Relaxed crystal structures

Fe64SnSi63 (Pm-3m), relaxed in r2SCAN:
{"group": "Pm-3m", "cell": {"a": 10.931}, "sites": [["Fe", "8g", 0.1297, 0.1297, 0.1297], ["Fe", "8g", 0.3752, 0.3752, 0.3752], ["Fe", "24m", 0.1253, 0.1253, 0.3761], ["Fe", "24m", 0.3754, 0.3754, 0.1251], ["Sn", "1a", 0, 0, 0], ["Si", "1b", 0.5, 0.5, 0.5], ["Si", "3c", 0, 0.5, 0.5], ["Si", "3d", 0.5, 0, 0], ["Si", "6e", 0.255, 0, 0], ["Si", "6f", 0.25, 0.5, 0.5], ["Si", "8g", 0.2512, 0.2512, 0.2512], ["Si", "12h", 0.2502, 0.5, 0], ["Si", "12i", 0, 0.251, 0.251], ["Si", "12j", 0.5, 0.2502, 0.2502]]}

Fe64NiSi63 (Pm-3m), relaxed in r2SCAN:
{"group": "Pm-3m", "cell": {"a": 10.905}, "sites": [["Fe", "8g", 0.1277, 0.1277, 0.1277], ["Fe", "8g", 0.375, 0.375, 0.375], ["Fe", "24m", 0.1249, 0.1249, 0.3755], ["Fe", "24m", 0.3752, 0.3752, 0.125], ["Ni", "1a", 0, 0, 0], ["Si", "1b", 0.5, 0.5, 0.5], ["Si", "3c", 0, 0.5, 0.5], ["Si", "3d", 0.5, 0, 0], ["Si", "6e", 0.246, 0, 0], ["Si", "6f", 0.25, 0.5, 0.5], ["Si", "8g", 0.2499, 0.2499, 0.2499], ["Si", "12h", 0.2497, 0.5, 0], ["Si", "12i", 0, 0.2503, 0.2503], ["Si", "12j", 0.5, 0.2497, 0.2497]]}

Fe64NiSi63 (Pm-3m), relaxed in PBEsol:
{"group": "Pm-3m", "cell": {"a": 10.921}, "sites": [["Fe", "8g", 0.1281, 0.1281, 0.1281], ["Fe", "8g", 0.3749, 0.3749, 0.3749], ["Fe", "24m", 0.1248, 0.1248, 0.3755], ["Fe", "24m", 0.3752, 0.3752, 0.125], ["Ni", "1a", 0, 0, 0], ["Si", "1b", 0.5, 0.5, 0.5], ["Si", "3c", 0, 0.5, 0.5], ["Si", "3d", 0.5, 0, 0], ["Si", "6e", 0.2443, 0, 0], ["Si", "6f", 0.25, 0.5, 0.5], ["Si", "8g", 0.2499, 0.2499, 0.2499], ["Si", "12h", 0.2495, 0.5, 0], ["Si", "12i", 0, 0.2503, 0.2503], ["Si", "12j", 0.5, 0.2495, 0.2495]]}

Fe64RhSi63 (Pm-3m), relaxed in r2SCAN:
{"group": "Pm-3m", "cell": {"a": 10.924}, "sites": [["Fe", "8g", 0.1302, 0.1302, 0.1302], ["Fe", "8g", 0.3751, 0.3751, 0.3751], ["Fe", "24m", 0.1251, 0.1251, 0.3763], ["Fe", "24m", 0.3755, 0.3755, 0.1251], ["Rh", "1a", 0, 0, 0], ["Si", "1b", 0.5, 0.5, 0.5], ["Si", "3c", 0, 0.5, 0.5], ["Si", "3d", 0.5, 0, 0], ["Si", "6e", 0.2473, 0, 0], ["Si", "6f", 0.25, 0.5, 0.5], ["Si", "8g", 0.2509, 0.2509, 0.2509], ["Si", "12h", 0.2496, 0.5, 0], ["Si", "12i", 0, 0.2512, 0.2512], ["Si", "12j", 0.5, 0.2496, 0.2496]]}

Fe64PtSi63 (Pm-3m), relaxed in r2SCAN:
{"group": "Pm-3m", "cell": {"a": 10.93}, "sites": [["Fe", "8g", 0.1311, 0.1311, 0.1311], ["Fe", "8g", 0.3752, 0.3752, 0.3752], ["Fe", "24m", 0.1252, 0.1252, 0.3765], ["Fe", "24m", 0.3755, 0.3755, 0.1251], ["Pt", "1a", 0, 0, 0], ["Si", "1b", 0.5, 0.5, 0.5], ["Si", "3c", 0, 0.5, 0.5], ["Si", "3d", 0.5, 0, 0], ["Si", "6e", 0.2492, 0, 0], ["Si", "6f", 0.25, 0.5, 0.5], ["Si", "8g", 0.251, 0.251, 0.251], ["Si", "12h", 0.2497, 0.5, 0], ["Si", "12i", 0, 0.2513, 0.2513], ["Si", "12j", 0.5, 0.2497, 0.2497]]}

VFe64Si63 (Pm-3m), relaxed in r2SCAN:
{"group": "Pm-3m", "cell": {"a": 10.912}, "sites": [["V", "1a", 0, 0, 0], ["Fe", "8g", 0.1264, 0.1264, 0.1264], ["Fe", "8g", 0.3751, 0.3751, 0.3751], ["Fe", "24m", 0.125, 0.125, 0.3751], ["Fe", "24m", 0.3752, 0.3752, 0.1251], ["Si", "1b", 0.5, 0.5, 0.5], ["Si", "3c", 0, 0.5, 0.5], ["Si", "3d", 0.5, 0, 0], ["Si", "6e", 0.2499, 0, 0], ["Si", "6f", 0.2502, 0.5, 0.5], ["Si", "8g", 0.2506, 0.2506, 0.2506], ["Si", "12h", 0.25, 0.5, 0], ["Si", "12i", 0, 0.2509, 0.2509], ["Si", "12j", 0.5, 0.25, 0.25]]}

Fe65Si63 (Pm-3m), relaxed in r2SCAN:
{"group": "Pm-3m", "cell": {"a": 10.909}, "sites": [["Fe", "8g", 0.1277, 0.1277, 0.1277], ["Fe", "8g", 0.375, 0.375, 0.375], ["Fe", "24m", 0.125, 0.125, 0.3755], ["Fe", "24m", 0.3752, 0.3752, 0.125], ["Fe", "1a", 0, 0, 0], ["Si", "1b", 0.5, 0.5, 0.5], ["Si", "3c", 0, 0.5, 0.5], ["Si", "3d", 0.5, 0, 0], ["Si", "6e", 0.2479, 0, 0], ["Si", "6f", 0.25, 0.5, 0.5], ["Si", "8g", 0.2502, 0.2502, 0.2502], ["Si", "12h", 0.2497, 0.5, 0], ["Si", "12i", 0, 0.2504, 0.2504], ["Si", "12j", 0.5, 0.2498, 0.2498]]}

Fe64GeSi63 (Pm-3m), no spin, relaxed in r2SCAN:
{"group": "Pm-3m", "cell": {"a": 10.912}, "sites": [["Fe", "8g", 0.1263, 0.1263, 0.1263], ["Fe", "8g", 0.3751, 0.3751, 0.3751], ["Fe", "24m", 0.1252, 0.1252, 0.3754], ["Fe", "24m", 0.3751, 0.3751, 0.1251], ["Ge", "1a", 0, 0, 0], ["Si", "1b", 0.5, 0.5, 0.5], ["Si", "3c", 0, 0.5, 0.5], ["Si", "3d", 0.5, 0, 0], ["Si", "6e", 0.2522, 0, 0], ["Si", "6f", 0.25, 0.5, 0.5], ["Si", "8g", 0.2502, 0.2502, 0.2502], ["Si", "12h", 0.2501, 0.5, 0], ["Si", "12i", 0, 0.2502, 0.2502], ["Si", "12j", 0.5, 0.2501, 0.2501]]}

Fe64Si63Sb (Pm-3m), no spin, relaxed in r2SCAN:
{"group": "Pm-3m", "cell": {"a": 10.937}, "sites": [["Fe", "8g", 0.1288, 0.1288, 0.1288], ["Fe", "8g", 0.3753, 0.3753, 0.3753], ["Fe", "24m", 0.1255, 0.1255, 0.376], ["Fe", "24m", 0.3754, 0.3754, 0.1252], ["Sb", "1a", 0, 0, 0], ["Si", "1b", 0.5, 0.5, 0.5], ["Si", "3c", 0, 0.5, 0.5], ["Si", "3d", 0.5, 0, 0], ["Si", "6e", 0.2569, 0, 0], ["Si", "6f", 0.2501, 0.5, 0.5], ["Si", "8g", 0.2513, 0.2513, 0.2513], ["Si", "12h", 0.2504, 0.5, 0], ["Si", "12i", 0, 0.2512, 0.2512], ["Si", "12j", 0.5, 0.2504, 0.2504]]}

Fe64SnSi63 (Pm-3m), relaxed in PBEsol:
{"group": "Pm-3m", "cell": {"a": 10.953}, "sites": [["Fe", "8g", 0.1298, 0.1298, 0.1298], ["Fe", "8g", 0.3752, 0.3752, 0.3752], ["Fe", "24m", 0.1253, 0.1253, 0.3761], ["Fe", "24m", 0.3754, 0.3754, 0.1251], ["Sn", "1a", 0, 0, 0], ["Si", "1b", 0.5, 0.5, 0.5], ["Si", "3c", 0, 0.5, 0.5], ["Si", "3d", 0.5, 0, 0], ["Si", "6e", 0.2548, 0, 0], ["Si", "6f", 0.25, 0.5, 0.5], ["Si", "8g", 0.2512, 0.2512, 0.2512], ["Si", "12h", 0.2502, 0.5, 0], ["Si", "12i", 0, 0.251, 0.251], ["Si", "12j", 0.5, 0.2502, 0.2502]]}

Fe64AgSi63 (Pm-3m), relaxed in PBEsol:
{"group": "Pm-3m", "cell": {"a": 10.941}, "sites": [["Fe", "8g", 0.1316, 0.1316, 0.1316], ["Fe", "8g", 0.3751, 0.3751, 0.3751], ["Fe", "24m", 0.125, 0.125, 0.3763], ["Fe", "24m", 0.3754, 0.3754, 0.125], ["Ag", "1a", 0, 0, 0], ["Si", "1b", 0.5, 0.5, 0.5], ["Si", "3c", 0, 0.5, 0.5], ["Si", "3d", 0.5, 0, 0], ["Si", "6e", 0.2486, 0, 0], ["Si", "6f", 0.25, 0.5, 0.5], ["Si", "8g", 0.2509, 0.2509, 0.2509], ["Si", "12h", 0.2496, 0.5, 0], ["Si", "12i", 0, 0.2507, 0.2507], ["Si", "12j", 0.5, 0.2496, 0.2496]]}

Fe64InSi63 (Pm-3m), relaxed in r2SCAN:
{"group": "Pm-3m", "cell": {"a": 10.929}, "sites": [["Fe", "8g", 0.1307, 0.1307, 0.1307], ["Fe", "8g", 0.3752, 0.3752, 0.3752], ["Fe", "24m", 0.1253, 0.1253, 0.3763], ["Fe", "24m", 0.3754, 0.3754, 0.1251], ["In", "1a", 0, 0, 0], ["Si", "1b", 0.5, 0.5, 0.5], ["Si", "3c", 0, 0.5, 0.5], ["Si", "3d", 0.5, 0, 0], ["Si", "6e", 0.2535, 0, 0], ["Si", "6f", 0.25, 0.5, 0.5], ["Si", "8g", 0.2512, 0.2512, 0.2512], ["Si", "12h", 0.25, 0.5, 0], ["Si", "12i", 0, 0.2508, 0.2508], ["Si", "12j", 0.5, 0.25, 0.25]]}

MnFe64Si63 (Pm-3m), relaxed in r2SCAN:
{"group": "Pm-3m", "cell": {"a": 10.911}, "sites": [["Mn", "1a", 0, 0, 0], ["Fe", "8g", 0.1286, 0.1286, 0.1286], ["Fe", "8g", 0.375, 0.375, 0.375], ["Fe", "24m", 0.125, 0.125, 0.3756], ["Fe", "24m", 0.3753, 0.3753, 0.125], ["Si", "1b", 0.5, 0.5, 0.5], ["Si", "3c", 0, 0.5, 0.5], ["Si", "3d", 0.5, 0, 0], ["Si", "6e", 0.2471, 0, 0], ["Si", "6f", 0.2499, 0.5, 0.5], ["Si", "8g", 0.2503, 0.2503, 0.2503], ["Si", "12h", 0.2496, 0.5, 0], ["Si", "12i", 0, 0.2504, 0.2504], ["Si", "12j", 0.5, 0.2497, 0.2497]]}

MnFe64Si63 (Pm-3m), no spin, relaxed in r2SCAN:
{"group": "Pm-3m", "cell": {"a": 10.906}, "sites": [["Mn", "1a", 0, 0, 0], ["Fe", "8g", 0.1274, 0.1274, 0.1274], ["Fe", "8g", 0.375, 0.375, 0.375], ["Fe", "24m", 0.1249, 0.1249, 0.3752], ["Fe", "24m", 0.3752, 0.3752, 0.125], ["Si", "1b", 0.5, 0.5, 0.5], ["Si", "3c", 0, 0.5, 0.5], ["Si", "3d", 0.5, 0, 0], ["Si", "6e", 0.2452, 0, 0], ["Si", "6f", 0.2501, 0.5, 0.5], ["Si", "8g", 0.2505, 0.2505, 0.2505], ["Si", "12h", 0.2497, 0.5, 0], ["Si", "12i", 0, 0.2507, 0.2507], ["Si", "12j", 0.5, 0.2497, 0.2497]]}

Fe64CoSi63 (Pm-3m), relaxed in r2SCAN:
{"group": "Pm-3m", "cell": {"a": 10.906}, "sites": [["Fe", "8g", 0.1283, 0.1283, 0.1283], ["Fe", "8g", 0.375, 0.375, 0.375], ["Fe", "24m", 0.1249, 0.1249, 0.3755], ["Fe", "24m", 0.3752, 0.3752, 0.125], ["Co", "1a", 0, 0, 0], ["Si", "1b", 0.5, 0.5, 0.5], ["Si", "3c", 0, 0.5, 0.5], ["Si", "3d", 0.5, 0, 0], ["Si", "6e", 0.245, 0, 0], ["Si", "6f", 0.2499, 0.5, 0.5], ["Si", "8g", 0.2502, 0.2502, 0.2502], ["Si", "12h", 0.2495, 0.5, 0], ["Si", "12i", 0, 0.2503, 0.2503], ["Si", "12j", 0.5, 0.2496, 0.2496]]}

Fe64PdSi63 (Pm-3m), relaxed in r2SCAN:
{"group": "Pm-3m", "cell": {"a": 10.924}, "sites": [["Fe", "8g", 0.1312, 0.1312, 0.1312], ["Fe", "8g", 0.3751, 0.3751, 0.3751], ["Fe", "24m", 0.125, 0.125, 0.3764], ["Fe", "24m", 0.3755, 0.3755, 0.1251], ["Pd", "1a", 0, 0, 0], ["Si", "1b", 0.5, 0.5, 0.5], ["Si", "3c", 0, 0.5, 0.5], ["Si", "3d", 0.5, 0, 0], ["Si", "6e", 0.2474, 0, 0], ["Si", "6f", 0.2499, 0.5, 0.5], ["Si", "8g", 0.2507, 0.2507, 0.2507], ["Si", "12h", 0.2496, 0.5, 0], ["Si", "12i", 0, 0.251, 0.251], ["Si", "12j", 0.5, 0.2496, 0.2496]]}

Fe64Si63As (Pm-3m), relaxed in r2SCAN:
{"group": "Pm-3m", "cell": {"a": 10.92}, "sites": [["Fe", "8g", 0.1248, 0.1248, 0.1248], ["Fe", "8g", 0.3738, 0.3738, 0.3738], ["Fe", "24m", 0.1248, 0.1248, 0.3748], ["Fe", "24m", 0.3746, 0.3746, 0.1244], ["Si", "1a", 0, 0, 0], ["Si", "3c", 0, 0.5, 0.5], ["Si", "3d", 0.5, 0, 0], ["Si", "6e", 0.2499, 0, 0], ["Si", "6f", 0.2455, 0.5, 0.5], ["Si", "8g", 0.2496, 0.2496, 0.2496], ["Si", "12h", 0.2497, 0.5, 0], ["Si", "12i", 0, 0.2497, 0.2497], ["Si", "12j", 0.5, 0.2495, 0.2495], ["As", "1b", 0.5, 0.5, 0.5]]}

Fe65Si63 (Pm-3m), no spin, relaxed in r2SCAN:
{"group": "Pm-3m", "cell": {"a": 10.904}, "sites": [["Fe", "1a", 0, 0, 0], ["Fe", "8g", 0.127, 0.127, 0.127], ["Fe", "8g", 0.375, 0.375, 0.375], ["Fe", "24m", 0.1249, 0.1249, 0.3752], ["Fe", "24m", 0.3752, 0.3752, 0.1251], ["Si", "1b", 0.5, 0.5, 0.5], ["Si", "3c", 0, 0.5, 0.5], ["Si", "3d", 0.5, 0, 0], ["Si", "6e", 0.2454, 0, 0], ["Si", "6f", 0.2501, 0.5, 0.5], ["Si", "8g", 0.2503, 0.2503, 0.2503], ["Si", "12h", 0.2498, 0.5, 0], ["Si", "12i", 0, 0.2507, 0.2507], ["Si", "12j", 0.5, 0.2498, 0.2498]]}
